Relaxed structures from a DFT study of CHCHCHC(CH)CHC adsorbed on Ru(0001)

They can include metastable forms and reference structures, such as a clean host or a free molecule. Learned potentials proposed many of the starting structures, and made any amorphous part.

A slab (C7H5Ru64), relaxed in rev-vdW-DF2 with the first 32 atoms held:
76
Lattice="10.8425 0 0 -5.4212 9.3898 0 0 0 25" pbc="T T F"
Ru 0 1.565 6
Ru 2.711 1.565 6
Ru 5.421 1.565 6
Ru 8.132 1.565 6
Ru -1.355 3.912 6
Ru 1.355 3.912 6
Ru 4.066 3.912 6
Ru 6.777 3.912 6
Ru -2.711 6.26 6
Ru 0 6.26 6
Ru 2.711 6.26 6
Ru 5.421 6.26 6
Ru -4.066 8.607 6
Ru -1.355 8.607 6
Ru 1.355 8.607 6
Ru 4.066 8.607 6
Ru 1.355 0.783 8.138
Ru 4.066 0.783 8.138
Ru 6.777 0.783 8.138
Ru 9.487 0.783 8.138
Ru 0 3.13 8.138
Ru 2.711 3.13 8.138
Ru 5.421 3.13 8.138
Ru 8.132 3.13 8.138
Ru -1.355 5.477 8.138
Ru 1.355 5.477 8.138
Ru 4.066 5.477 8.138
Ru 6.777 5.477 8.138
Ru -2.711 7.825 8.138
Ru 0 7.825 8.138
Ru 2.711 7.825 8.138
Ru 5.421 7.825 8.138
Ru 5.43 6.266 10.239
Ru -1.327 8.604 10.237
Ru 1.371 8.605 10.247
Ru 2.727 1.549 10.291
Ru 0.005 1.554 10.27
Ru 5.421 1.562 10.284
Ru 8.139 1.57 10.272
Ru -1.355 3.896 10.267
Ru 1.354 3.915 10.271
Ru 4.067 3.91 10.274
Ru 6.777 3.907 10.267
Ru -2.717 6.266 10.29
Ru 0.024 6.257 10.25
Ru 2.707 6.255 10.28
Ru -4.062 8.599 10.273
Ru 4.081 8.609 10.266
Ru 1.317 0.797 12.328
Ru 6.811 0.804 12.324
Ru 9.487 0.774 12.329
Ru 0.003 3.086 12.323
Ru 2.694 3.143 12.327
Ru 5.411 3.089 12.325
Ru 8.12 3.12 12.329
Ru -1.397 5.441 12.346
Ru 2.698 7.869 12.312
Ru 4.064 0.804 12.373
Ru 1.401 5.421 12.422
Ru 4.03 5.445 12.364
Ru 6.773 5.453 12.401
Ru 0.056 7.889 12.432
Ru 5.39 7.886 12.39
Ru -2.765 7.82 12.48
C 0.067 6.236 13.624
C 5.391 6.375 13.797
C -1.274 8.493 13.861
H 4.479 5.8 14.238
H 4.059 0.081 14.422
C -1.093 6.084 14.446
C 6.622 6.168 14.508
C -1.911 7.299 14.46
C -3.337 7.359 14.58
H -3.784 8.287 14.956
H -1.243 5.286 15.178
H 6.717 5.366 15.252

A slab (C7H5Ru64), relaxed in rev-vdW-DF2 with the first 32 atoms held:
76
Lattice="10.8425 0 0 -5.4212 9.3898 0 0 0 25" pbc="T T F"
Ru 0 1.565 6
Ru 2.711 1.565 6
Ru 5.421 1.565 6
Ru 8.132 1.565 6
Ru -1.355 3.912 6
Ru 1.355 3.912 6
Ru 4.066 3.912 6
Ru 6.777 3.912 6
Ru -2.711 6.26 6
Ru 0 6.26 6
Ru 2.711 6.26 6
Ru 5.421 6.26 6
Ru -4.066 8.607 6
Ru -1.355 8.607 6
Ru 1.355 8.607 6
Ru 4.066 8.607 6
Ru 1.355 0.783 8.138
Ru 4.066 0.783 8.138
Ru 6.777 0.783 8.138
Ru 9.487 0.783 8.138
Ru 0 3.13 8.138
Ru 2.711 3.13 8.138
Ru 5.421 3.13 8.138
Ru 8.132 3.13 8.138
Ru -1.355 5.477 8.138
Ru 1.355 5.477 8.138
Ru 4.066 5.477 8.138
Ru 6.777 5.477 8.138
Ru -2.711 7.825 8.138
Ru 0 7.825 8.138
Ru 2.711 7.825 8.138
Ru 5.421 7.825 8.138
Ru -1.336 3.931 10.223
Ru 6.768 3.923 10.244
Ru 1.361 8.609 10.231
Ru 0.012 1.563 10.272
Ru 2.715 1.562 10.274
Ru 5.426 1.562 10.264
Ru 8.123 1.563 10.254
Ru 1.36 3.911 10.28
Ru 4.069 3.91 10.281
Ru -2.687 6.247 10.273
Ru -0.005 6.261 10.303
Ru 2.724 6.254 10.269
Ru 5.418 6.263 10.268
Ru -4.053 8.6 10.275
Ru -1.336 8.599 10.287
Ru 4.066 8.595 10.271
Ru 1.401 0.759 12.326
Ru 4.045 0.789 12.33
Ru 2.71 3.132 12.331
Ru 5.393 3.138 12.321
Ru 8.037 3.137 12.345
Ru 1.394 5.458 12.328
Ru 4.07 5.471 12.329
Ru 6.749 5.509 12.323
Ru -2.69 7.795 12.336
Ru 5.465 7.809 12.319
Ru 9.544 0.74 12.384
Ru 0.03 3.065 12.387
Ru 0.007 7.813 12.389
Ru 2.749 7.8 12.392
Ru 6.754 0.845 12.494
Ru -1.345 5.493 12.461
C -1.388 3.877 13.652
C 1.527 8.733 13.885
C 7.54 2.035 14.002
C 8.916 1.625 14.372
H 0.665 8.186 14.384
C -0.973 2.778 14.467
C 2.802 8.566 14.525
C 9.234 0.247 14.577
H 6.915 2.456 14.806
H 4.764 9.386 15.057
H -0.205 2.825 15.247
H 2.948 7.736 15.227

A slab (C7H5Ru64), relaxed in rev-vdW-DF2 with the first 32 atoms held:
76
Lattice="10.8425 0 0 -5.4212 9.3898 0 0 0 25" pbc="T T F"
Ru 0 1.565 6
Ru 2.711 1.565 6
Ru 5.421 1.565 6
Ru 8.132 1.565 6
Ru -1.355 3.912 6
Ru 1.355 3.912 6
Ru 4.066 3.912 6
Ru 6.777 3.912 6
Ru -2.711 6.26 6
Ru 0 6.26 6
Ru 2.711 6.26 6
Ru 5.421 6.26 6
Ru -4.066 8.607 6
Ru -1.355 8.607 6
Ru 1.355 8.607 6
Ru 4.066 8.607 6
Ru 1.355 0.783 8.138
Ru 4.066 0.783 8.138
Ru 6.777 0.783 8.138
Ru 9.487 0.783 8.138
Ru 0 3.13 8.138
Ru 2.711 3.13 8.138
Ru 5.421 3.13 8.138
Ru 8.132 3.13 8.138
Ru -1.355 5.477 8.138
Ru 1.355 5.477 8.138
Ru 4.066 5.477 8.138
Ru 6.777 5.477 8.138
Ru -2.711 7.825 8.138
Ru 0 7.825 8.138
Ru 2.711 7.825 8.138
Ru 5.421 7.825 8.138
Ru 2.726 1.576 10.245
Ru 4.06 3.918 10.236
Ru -1.336 8.604 10.242
Ru 5.417 1.542 10.286
Ru 0.004 1.564 10.278
Ru 8.141 1.563 10.27
Ru -1.352 3.897 10.276
Ru 1.356 3.915 10.253
Ru 6.785 3.915 10.277
Ru -2.701 6.256 10.272
Ru -0.007 6.271 10.274
Ru 2.72 6.251 10.264
Ru 5.421 6.252 10.268
Ru -4.065 8.611 10.291
Ru 1.355 8.604 10.271
Ru 4.074 8.599 10.271
Ru 6.833 0.782 12.331
Ru 9.49 0.763 12.325
Ru -0.012 3.144 12.33
Ru 8.136 3.126 12.326
Ru -1.351 5.423 12.323
Ru 1.326 5.49 12.32
Ru 6.808 5.485 12.322
Ru 2.709 7.807 12.334
Ru 5.396 7.797 12.334
Ru 1.33 0.784 12.357
Ru 2.644 3.114 12.438
Ru 5.472 3.088 12.357
Ru 4.082 5.549 12.425
Ru -2.729 7.79 12.351
Ru 0.048 7.79 12.418
Ru 4.066 0.751 12.512
C 4.062 3.981 13.618
C -1.297 8.49 13.808
C 2.822 1.696 13.911
H -2.274 7.724 14.05
H 2.02 1.141 14.47
C 4.756 3.089 14.49
C 4.128 1.774 14.586
H 5.531 3.398 15.198
C -0.948 8.834 15.19
C 4.555 0.751 15.542
H -0.771 8.029 15.912
H 4.917 1.058 16.528
